Relaxed structures: Pna21 CdP2(110) on Pca21 ZrO2(210)

1 cell of CdP2(110) on 1 of ZrO2(210), with [001] along [001]; the film is strained by +1.1% and −1.6% in the plane and +0.4% along its normal. The learned potential PET-MAD placed the film on the substrate, for up to three pairs of terminations. DFT then relaxed up to 6 Å on each side of the interface, with the rest of the substrate held and the rest of the film rigid, and the same atoms of each slab alone.

The strained slab of Pna21 CdP2(110) alone (16 Cd and 32 P atoms), relaxed in r2SCAN+rVV10:
48
Lattice="5.0854 0 0 0 11.4182 0 0 0 30.24" pbc="T T F"
P 4.922 5.13 6.689
Cd 1.683 8.766 6.76
P 2.715 10.969 6.765
P 0.921 0.832 6.977
Cd 1.55 3.241 7.24
P 0.841 6.719 7.754
P 3.537 4.454 8.297
P 3.551 10.525 8.76
P 0.066 0.617 8.967
P 2.494 6.164 9.115
Cd 4.224 8.089 9.195
Cd 4.317 2.81 10.105
Cd 1.793 11.048 10.592
Cd 1.764 5.871 11.567
P 5.069 7.758 11.619
P 2.512 1.894 11.696
P 0.99 3.473 11.893
P 0.995 9.473 12.45
P 3.538 7.069 13.034
P 3.535 1.658 13.585
P 5.057 3.237 13.79
P 2.531 8.789 13.862
Cd 4.309 10.679 13.907
Cd 4.303 5.489 14.872
Cd 1.757 2.251 15.376
Cd 1.764 8.483 16.33
P 5.069 10.37 16.382
P 2.512 4.507 16.459
P 0.99 6.085 16.656
P 0.995 0.667 17.213
P 3.538 9.681 17.797
P 3.535 4.27 18.348
P 5.057 5.849 18.552
P 2.531 11.401 18.625
Cd 4.309 1.873 18.67
Cd 4.34 8.11 19.643
Cd 1.774 4.933 20.144
Cd 1.674 11.057 21.028
P 5.045 1.573 21.116
P 2.612 7.13 21.273
P 1.014 8.63 21.473
P 0.992 3.283 21.927
P 3.383 1.031 22.47
Cd 4.114 4.511 22.991
P 3.463 6.906 23.249
P 2.385 2.625 23.527
P 0.174 8.201 23.468
Cd 4.233 10.417 23.503
